Relaxed structures: I-42d AgGaSe2(101) on P-4m2 AlInAs2(100) [zincblende (110)]

2 cells of AgGaSe2(101) on 3 of AlInAs2(100), with [010] along [001]; the film is strained by −0.5% and −1.4% in the plane and +1.1% along its normal. The learned potential PET-MAD placed the film on the substrate, for up to three pairs of terminations. DFT then relaxed up to 6 Å on each side of the interface, with the rest of the substrate held and the rest of the film rigid, and the same atoms of each slab alone.

The interface (20 Ag, 18 Al, 36 As, 20 Ga, 18 In and 40 Se atoms), relaxed in r2SCAN+rVV10:
152
Lattice="0 5.8982 0 -12.4194 0 0 0 0 64" pbc="T T F"
As -10.351 4.077 6.99
As -6.212 4.077 6.99
As -2.072 4.077 6.99
In -8.281 5.458 7.644
In -4.142 5.458 7.644
In -0.002 5.458 7.644
As -8.278 1.599 9.236
As -4.139 1.599 9.236
As 0.001 1.599 9.236
Al -10.348 2.947 9.171
Al -6.208 2.947 9.171
Al -2.068 2.947 9.171
As -10.346 4.267 11.293
As -6.206 4.267 11.293
As -2.066 4.267 11.293
In -12.415 5.884 11.332
In -8.275 5.884 11.332
In -4.136 5.884 11.332
As -8.28 1.601 13.377
As -4.14 1.601 13.377
As 0 1.601 13.377
Al -10.35 2.949 13.377
Al -6.21 2.949 13.377
Al -2.07 2.949 13.377
In -8.28 0 15.447
In -4.14 0 15.447
In 0 0 15.447
As -10.35 4.297 15.447
As -6.21 4.297 15.447
As -2.07 4.297 15.447
As -8.28 1.601 17.517
As -4.14 1.601 17.517
As 0 1.601 17.517
Al -10.35 2.949 17.517
Al -6.21 2.949 17.517
Al -2.07 2.949 17.517
In -8.28 0 19.587
In -4.14 0 19.587
In 0 0 19.587
As -10.35 4.297 19.587
As -6.21 4.297 19.587
As -2.07 4.297 19.587
As -8.28 1.601 21.657
As -4.14 1.601 21.657
As 0 1.601 21.657
Al -10.35 2.949 21.657
Al -6.21 2.949 21.657
Al -2.07 2.949 21.657
In -8.28 0 23.726
In -4.14 0 23.726
In 0 0 23.726
As -10.35 4.297 23.726
As -6.21 4.297 23.726
As -2.07 4.297 23.726
As -4.131 1.617 25.75
As -0.001 1.603 25.805
Al -10.353 2.946 25.827
Al -6.209 2.93 25.765
Al -2.074 2.958 25.776
As -8.293 1.572 25.855
As -6.105 4.329 27.762
As -2.098 4.32 27.813
In -0.046 0.016 27.885
In -4.097 0.14 27.894
In -8.26 5.739 27.862
As -10.414 4.279 27.967
Al -6.046 2.816 29.671
As -8.207 1.542 29.861
As -0.134 1.758 29.907
Al -2.376 3.047 29.904
Al -10.296 2.825 29.975
As -4.157 1.406 30.133
Se -12.403 0.195 31.745
Se -6.66 3.939 31.76
Ga -2.175 4.615 31.905
Ga -7.984 1.915 32.243
Se -10.102 3.201 32.523
Se -3.507 0.227 33.253
Ga -11.964 1.876 33.483
Ga -5.544 5.062 33.601
Se -1.181 3.518 33.919
Se -7.519 0.531 34.105
Ag -9.523 4.782 34.661
Ag -3.158 2.26 34.974
Se -11.385 0.648 35.468
Se -5.312 3.614 35.524
Ag -1.009 4.971 36.128
Ag -7.24 2.031 36.205
Se -3.018 0.529 36.983
Se -9.227 3.478 36.983
Ga -11.06 1.996 37.468
Ga -4.85 4.945 37.468
Se -6.755 0.359 38.137
Se -0.545 3.308 38.137
Ga -2.449 1.996 38.809
Ga -8.658 4.945 38.809
Se -10.489 0.529 39.294
Se -4.279 3.479 39.294
Ag -6.263 1.981 40.142
Ag -0.053 4.93 40.142
Se -1.966 0.709 40.792
Se -8.176 3.658 40.792
Ag -10.091 1.984 41.442
Ag -3.882 4.934 41.442
Se -5.87 0.529 42.293
Se -12.08 3.478 42.293
Ga -1.492 1.996 42.777
Ga -7.702 4.945 42.777
Se -9.607 0.359 43.446
Se -3.397 3.308 43.446
Ga -5.301 1.996 44.118
Ga -11.511 4.945 44.118
Se -0.922 0.529 44.604
Se -7.132 3.479 44.604
Ag -9.115 1.981 45.452
Ag -2.905 4.93 45.452
Se -4.818 0.709 46.101
Se -11.028 3.658 46.101
Ag -0.524 1.984 46.752
Ag -6.734 4.934 46.752
Se -8.722 0.529 47.602
Se -2.512 3.478 47.602
Ga -4.345 1.996 48.087
Ga -10.554 4.945 48.087
Se -0.04 0.359 48.756
Se -6.249 3.308 48.756
Ga -8.153 1.996 49.428
Ga -1.943 4.945 49.428
Se -3.774 0.529 49.913
Se -9.984 3.479 49.913
Ag -11.967 1.981 50.761
Ag -5.757 4.93 50.761
Se -7.67 0.709 51.411
Se -1.461 3.658 51.411
Ag -3.376 1.984 52.061
Ag -9.586 4.934 52.061
Se -11.566 0.533 52.917
Se -5.357 3.482 52.917
Ga -7.182 2 53.386
Ga -0.972 4.949 53.386
Se -2.914 0.338 54.049
Se -9.123 3.287 54.049
Ga -10.982 1.923 54.829
Ga -4.773 4.872 54.829
Se -6.755 0.394 55.15
Se -0.546 3.343 55.15
Ag -2.942 2.306 55.714
Ag -9.152 5.255 55.714
Ag -5.697 2.204 56.454
Ag -11.906 5.153 56.454
Se -10.458 1.158 57.015
Se -4.249 4.107 57.015

The strained slab of I-42d AgGaSe2(101) alone (20 Ag, 20 Ga and 40 Se atoms), relaxed in r2SCAN+rVV10:
80
Lattice="0 5.8982 0 -12.4194 0 0 0 0 38.4" pbc="T T F"
Se -0.125 0.428 6.569
Se -6.335 3.376 6.569
Se -3.991 0.426 7.381
Se -10.2 3.375 7.38
Ga -8.101 2.345 7.656
Ga -1.891 5.295 7.656
Ga -11.969 2.001 8.26
Ga -5.76 4.95 8.259
Se -7.721 0.392 8.912
Se -1.511 3.341 8.912
Ag -3.588 1.795 9.58
Ag -9.798 4.744 9.58
Se -11.504 0.735 10.29
Se -5.294 3.684 10.29
Ag -7.208 2.001 10.929
Ag -0.998 4.95 10.929
Se -3.009 0.526 11.799
Se -9.219 3.475 11.799
Ga -11.051 1.993 12.284
Ga -4.841 4.942 12.284
Se -6.746 0.355 12.953
Se -0.536 3.305 12.953
Ga -2.44 1.993 13.625
Ga -8.649 4.942 13.625
Se -10.48 0.526 14.11
Se -4.27 3.475 14.11
Ag -6.254 1.978 14.958
Ag -0.044 4.927 14.958
Se -1.957 0.705 15.608
Se -8.167 3.654 15.608
Ag -10.082 1.981 16.258
Ag -3.873 4.93 16.258
Se -5.861 0.526 17.109
Se -12.071 3.475 17.109
Ga -1.484 1.993 17.593
Ga -7.693 4.942 17.593
Se -9.598 0.355 18.262
Se -3.388 3.305 18.262
Ga -5.292 1.993 18.935
Ga -11.502 4.942 18.935
Se -0.913 0.526 19.42
Se -7.123 3.475 19.42
Ag -9.106 1.978 20.268
Ag -2.896 4.927 20.268
Se -4.809 0.705 20.918
Se -11.019 3.654 20.918
Ag -0.515 1.981 21.568
Ag -6.725 4.93 21.568
Se -8.713 0.526 22.419
Se -2.503 3.475 22.419
Ga -4.336 1.993 22.903
Ga -10.546 4.942 22.903
Se -0.031 0.355 23.572
Se -6.24 3.305 23.572
Ga -8.144 1.993 24.244
Ga -1.934 4.942 24.244
Se -3.765 0.526 24.729
Se -9.975 3.475 24.729
Ag -11.958 1.978 25.577
Ag -5.748 4.927 25.577
Se -7.662 0.705 26.227
Se -1.452 3.654 26.227
Ag -3.367 1.981 26.878
Ag -9.577 4.93 26.878
Se -11.557 0.53 27.733
Se -5.348 3.479 27.733
Ga -7.173 1.996 28.202
Ga -0.963 4.946 28.202
Se -2.905 0.334 28.865
Se -9.114 3.283 28.865
Ga -10.974 1.92 29.645
Ga -4.764 4.869 29.645
Se -6.746 0.39 29.966
Se -0.537 3.34 29.966
Ag -2.933 2.302 30.531
Ag -9.143 5.251 30.531
Ag -5.688 2.2 31.27
Ag -11.897 5.149 31.27
Se -10.449 1.155 31.831
Se -4.24 4.104 31.831

The interface (20 Ag, 18 Al, 36 As, 20 Ga, 18 In and 40 Se atoms), relaxed in r2SCAN+rVV10:
152
Lattice="0 5.8982 0 -12.4194 0 0 0 0 64" pbc="T T F"
As -10.351 4.077 7.039
As -6.212 4.077 7.039
As -2.072 4.077 7.039
In -8.281 5.458 7.693
In -4.142 5.458 7.693
In -0.002 5.458 7.693
Al -10.348 2.947 9.22
Al -6.208 2.947 9.22
Al -2.068 2.947 9.22
As -8.278 1.599 9.285
As -4.139 1.599 9.285
As 0.001 1.599 9.285
As -10.346 4.267 11.342
As -6.206 4.267 11.342
As -2.066 4.267 11.342
In -12.415 5.884 11.381
In -8.275 5.884 11.381
In -4.136 5.884 11.381
As -8.28 1.601 13.426
As -4.14 1.601 13.426
As 0 1.601 13.426
Al -10.35 2.949 13.426
Al -6.21 2.949 13.426
Al -2.07 2.949 13.426
In -8.28 0 15.496
In -4.14 0 15.496
In 0 0 15.496
As -10.35 4.297 15.496
As -6.21 4.297 15.496
As -2.07 4.297 15.496
As -8.28 1.601 17.566
As -4.14 1.601 17.566
As 0 1.601 17.566
Al -10.35 2.949 17.566
Al -6.21 2.949 17.566
Al -2.07 2.949 17.566
In -8.28 0 19.636
In -4.14 0 19.636
In 0 0 19.636
As -10.35 4.297 19.636
As -6.21 4.297 19.636
As -2.07 4.297 19.636
As -8.28 1.601 21.706
As -4.14 1.601 21.706
As 0 1.601 21.706
Al -10.35 2.949 21.706
Al -6.21 2.949 21.706
Al -2.07 2.949 21.706
In -8.28 0 23.775
In -4.14 0 23.775
In 0 0 23.775
As -10.35 4.297 23.775
As -6.21 4.297 23.775
As -2.07 4.297 23.775
As -8.297 1.64 25.799
Al -6.177 2.917 25.795
Al -2.073 2.942 25.841
As -4.124 1.557 25.9
As 0 1.591 25.858
Al -10.379 2.974 25.865
As -6.226 4.384 27.77
In -8.357 5.878 27.8
As -2.032 4.309 27.903
In -0.005 0.052 27.987
As -10.389 4.267 27.991
In -4.096 0.001 28.057
Al -6.23 2.678 29.442
As -8.21 1.423 29.947
Al -10.257 2.75 29.988
Al -2.086 3.074 30.023
As -12.414 1.56 30.12
As -4.152 1.713 30.09
Ag -8.507 5.392 31.523
Se -3.003 4.764 31.591
Ag -11.55 5.894 32.001
Ag -1.824 1.077 32.183
Se -9.971 3.49 32.286
Ag -4.945 1.622 32.487
Se -7.068 0.392 33.558
Se -0.809 2.988 33.624
Ga -9.023 1.875 33.974
Ga -2.72 4.334 33.968
Se -10.834 0.335 34.558
Se -4.758 3.221 34.614
Ga -6.599 4.66 35.296
Ga -0.341 1.518 35.411
Se -2.243 0.06 35.75
Se -8.415 3.196 35.874
Ag -4.166 1.654 36.644
Ag -10.442 4.662 36.638
Se -12.302 2.918 37.314
Se -6.092 5.867 37.314
Ag -8.008 1.642 37.964
Ag -1.798 4.591 37.964
Se -9.996 0.148 38.815
Se -3.786 3.097 38.815
Ga -11.828 1.63 39.299
Ga -5.619 4.579 39.299
Se -1.313 0.319 39.968
Se -7.523 3.268 39.968
Ga -3.217 1.63 40.641
Ga -9.427 4.579 40.641
Se -5.048 0.148 41.126
Se -11.258 3.097 41.126
Ag -7.031 1.646 41.974
Ag -0.822 4.595 41.974
Se -2.735 2.918 42.624
Se -8.944 5.867 42.624
Ag -10.86 1.642 43.274
Ag -4.65 4.591 43.274
Se -0.429 0.148 44.124
Se -6.638 3.097 44.124
Ga -2.261 1.63 44.609
Ga -8.471 4.579 44.609
Se -4.166 0.319 45.278
Se -10.375 3.268 45.278
Ga -6.069 1.63 45.95
Ga -12.279 4.579 45.95
Se -7.9 0.148 46.435
Se -1.69 3.097 46.435
Ag -9.883 1.646 47.283
Ag -3.674 4.595 47.283
Se -5.587 2.918 47.933
Se -11.796 5.867 47.933
Ag -1.293 1.642 48.584
Ag -7.502 4.591 48.584
Se -3.281 0.148 49.434
Se -9.491 3.097 49.434
Ga -5.113 1.63 49.919
Ga -11.323 4.579 49.919
Se -7.018 0.319 50.588
Se -0.808 3.268 50.588
Ga -8.922 1.63 51.26
Ga -2.712 4.579 51.26
Se -10.752 0.148 51.745
Se -4.543 3.097 51.745
Ag -0.342 1.623 52.617
Ag -6.552 4.572 52.617
Se -8.463 2.886 53.252
Se -2.253 5.835 53.252
Ag -3.964 1.814 53.956
Ag -10.174 4.763 53.956
Se -6.048 0.285 54.636
Se -12.257 3.234 54.636
Ga -8.014 1.62 55.285
Ga -1.804 4.569 55.285
Ga -11.885 1.276 55.884
Ga -5.676 4.225 55.884
Se -9.784 0.24 56.154
Se -3.575 3.189 56.154
Se -1.23 0.246 56.977
Se -7.439 3.195 56.977

The strained slab of I-42d AgGaSe2(101) alone (20 Ag, 20 Ga and 40 Se atoms), relaxed in r2SCAN+rVV10:
80
Lattice="0 5.8982 0 -12.4194 0 0 0 0 38.4" pbc="T T F"
Se -9.554 2.492 6.567
Se -3.345 5.441 6.566
Ag -1.893 1.444 7.12
Ag -8.102 4.394 7.121
Ag -4.645 1.345 7.875
Ag -10.856 4.294 7.875
Se -7.042 0.304 8.429
Se -0.833 3.253 8.428
Ga -9.019 1.728 8.751
Ga -2.809 4.677 8.751
Se -10.878 0.365 9.537
Se -4.667 3.314 9.538
Ga -0.401 1.652 10.195
Ga -6.61 4.601 10.195
Se -2.225 0.167 10.665
Se -8.435 3.116 10.665
Ag -4.199 1.67 11.527
Ag -10.409 4.62 11.527
Se -12.328 2.942 12.171
Se -6.118 5.891 12.171
Ag -8.034 1.665 12.822
Ag -1.824 4.614 12.822
Se -10.022 0.172 13.672
Se -3.812 3.121 13.672
Ga -11.854 1.654 14.156
Ga -5.645 4.603 14.156
Se -1.339 0.342 14.826
Se -7.549 3.291 14.826
Ga -3.243 1.654 15.498
Ga -9.453 4.603 15.498
Se -5.074 0.171 15.983
Se -11.284 3.121 15.983
Ag -7.057 1.669 16.831
Ag -0.848 4.618 16.831
Se -2.761 2.942 17.481
Se -8.97 5.891 17.481
Ag -10.886 1.665 18.131
Ag -4.676 4.614 18.131
Se -0.455 0.172 18.982
Se -6.665 3.121 18.982
Ga -2.287 1.654 19.466
Ga -8.497 4.603 19.466
Se -4.192 0.342 20.135
Se -10.401 3.291 20.135
Ga -6.096 1.654 20.807
Ga -12.305 4.603 20.807
Se -7.926 0.171 21.293
Se -1.716 3.121 21.293
Ag -9.909 1.669 22.14
Ag -3.7 4.618 22.14
Se -5.613 2.942 22.79
Se -11.823 5.891 22.79
Ag -1.319 1.665 23.441
Ag -7.529 4.614 23.441
Se -3.307 0.172 24.291
Se -9.517 3.121 24.291
Ga -5.139 1.654 24.776
Ga -11.349 4.603 24.776
Se -7.044 0.342 25.445
Se -0.834 3.291 25.445
Ga -8.948 1.654 26.117
Ga -2.738 4.603 26.117
Se -10.778 0.171 26.602
Se -4.569 3.121 26.602
Ag -0.368 1.647 27.474
Ag -6.578 4.596 27.474
Se -8.489 2.909 28.109
Se -2.28 5.859 28.109
Ag -3.99 1.837 28.813
Ag -10.2 4.787 28.813
Se -6.074 0.308 29.493
Se -12.283 3.257 29.493
Ga -8.04 1.644 30.142
Ga -1.83 4.593 30.142
Ga -11.911 1.3 30.741
Ga -5.702 4.249 30.741
Se -9.81 0.264 31.011
Se -3.601 3.213 31.011
Se -1.256 0.27 31.834
Se -7.466 3.219 31.834

The interface (20 Ag, 18 Al, 36 As, 20 Ga, 18 In and 40 Se atoms), relaxed in r2SCAN+rVV10:
152
Lattice="0 5.8982 0 -12.4194 0 0 0 0 64" pbc="T T F"
As -8.284 1.471 6.851
As -4.144 1.471 6.851
As -0.004 1.471 6.851
Al -10.353 2.555 7.593
Al -6.213 2.555 7.593
Al -2.074 2.555 7.593
In -12.418 0.035 9.082
In -8.278 0.035 9.082
In -4.138 0.035 9.082
As -10.349 4.321 9.261
As -6.209 4.321 9.261
As -2.07 4.321 9.261
As -8.28 1.577 11.248
As -4.14 1.577 11.248
As 0 1.577 11.248
Al -10.35 2.933 11.303
Al -6.21 2.933 11.303
Al -2.07 2.933 11.303
In -8.28 0 13.346
In -4.14 0 13.346
In 0 0 13.346
As -10.35 4.297 13.346
As -6.21 4.297 13.346
As -2.07 4.297 13.346
As -8.28 1.601 15.416
As -4.14 1.601 15.416
As 0 1.601 15.416
Al -10.35 2.949 15.416
Al -6.21 2.949 15.416
Al -2.07 2.949 15.416
In -8.28 0 17.486
In -4.14 0 17.486
In 0 0 17.486
As -10.35 4.297 17.486
As -6.21 4.297 17.486
As -2.07 4.297 17.486
As -8.28 1.601 19.555
As -4.14 1.601 19.555
As 0 1.601 19.555
Al -10.35 2.949 19.555
Al -6.21 2.949 19.555
Al -2.07 2.949 19.555
In -8.28 0 21.625
In -4.14 0 21.625
In 0 0 21.625
As -10.35 4.297 21.625
As -6.21 4.297 21.625
As -2.07 4.297 21.625
As -8.28 1.601 23.695
As -4.14 1.601 23.695
As 0 1.601 23.695
Al -10.35 2.949 23.695
Al -6.21 2.949 23.695
Al -2.07 2.949 23.695
As -2.06 4.351 25.667
In -12.39 0.004 25.766
In -8.289 0.03 25.818
As -10.332 4.287 25.783
As -6.236 4.288 25.806
In -4.162 5.895 25.753
Al -1.969 3.044 27.72
As -4.075 1.679 27.759
As -12.416 1.556 27.85
Al -10.406 2.946 27.862
Al -6.195 2.889 27.864
As -8.31 1.626 27.961
In -3.985 5.702 29.516
As -10.547 4.506 29.84
As -2.07 4.044 29.88
As -6.16 4.26 29.916
In -8.256 5.786 29.919
In -0.386 0.11 30.052
Se -10.313 3.063 31.783
Se -3.951 0.289 32.165
Ga -0.093 1.643 32.164
Ga -5.846 4.716 32.348
Se -7.905 0.166 32.677
Se -1.598 3.226 33.175
Ga -9.812 4.76 33.539
Ga -3.507 2 33.788
Se -11.482 0.475 34.077
Se -5.533 3.246 34.197
Ag -7.533 1.644 34.866
Ag -1.027 4.982 35.059
Se -9.281 3.53 35.556
Se -3.125 0.544 35.682
Ag -11.232 1.894 36.296
Ag -5.062 4.79 36.252
Se -7.043 0.392 37.121
Se -0.833 3.341 37.121
Ga -2.666 1.859 37.606
Ga -8.875 4.808 37.606
Se -10.78 0.222 38.275
Se -4.57 3.171 38.275
Ga -6.474 1.859 38.947
Ga -0.264 4.808 38.947
Se -2.095 0.392 39.432
Se -8.305 3.341 39.432
Ag -10.288 1.844 40.28
Ag -4.078 4.793 40.28
Se -5.992 0.571 40.93
Se -12.201 3.521 40.93
Ag -1.697 1.847 41.58
Ag -7.907 4.796 41.58
Se -9.895 0.392 42.431
Se -3.686 3.341 42.431
Ga -5.518 1.859 42.915
Ga -11.728 4.808 42.915
Se -1.213 0.222 43.584
Se -7.422 3.171 43.584
Ga -9.326 1.859 44.257
Ga -3.116 4.808 44.257
Se -4.947 0.392 44.742
Se -11.157 3.341 44.742
Ag -0.721 1.844 45.59
Ag -6.931 4.793 45.59
Se -8.844 0.571 46.239
Se -2.634 3.521 46.239
Ag -4.55 1.847 46.89
Ag -10.759 4.796 46.89
Se -0.328 0.392 47.74
Se -6.538 3.341 47.74
Ga -8.37 1.859 48.225
Ga -2.16 4.808 48.225
Se -4.065 0.222 48.894
Se -10.275 3.171 48.894
Ga -12.178 1.859 49.566
Ga -5.969 4.808 49.566
Se -7.799 0.392 50.051
Se -1.59 3.341 50.051
Ag -3.573 1.844 50.899
Ag -9.783 4.793 50.899
Se -11.696 0.571 51.549
Se -5.486 3.521 51.549
Ag -7.402 1.847 52.199
Ag -1.192 4.796 52.199
Se -3.172 0.396 53.055
Se -9.382 3.345 53.055
Ga -11.207 1.863 53.524
Ga -4.997 4.812 53.524
Se -6.939 0.2 54.187
Se -0.729 3.15 54.187
Ga -2.588 1.786 54.967
Ga -8.798 4.735 54.967
Se -10.781 0.257 55.288
Se -4.571 3.206 55.288
Ag -6.967 2.168 55.852
Ag -0.758 5.118 55.852
Ag -9.722 2.067 56.592
Ag -3.512 5.016 56.592
Se -2.064 1.021 57.153
Se -8.274 3.97 57.153
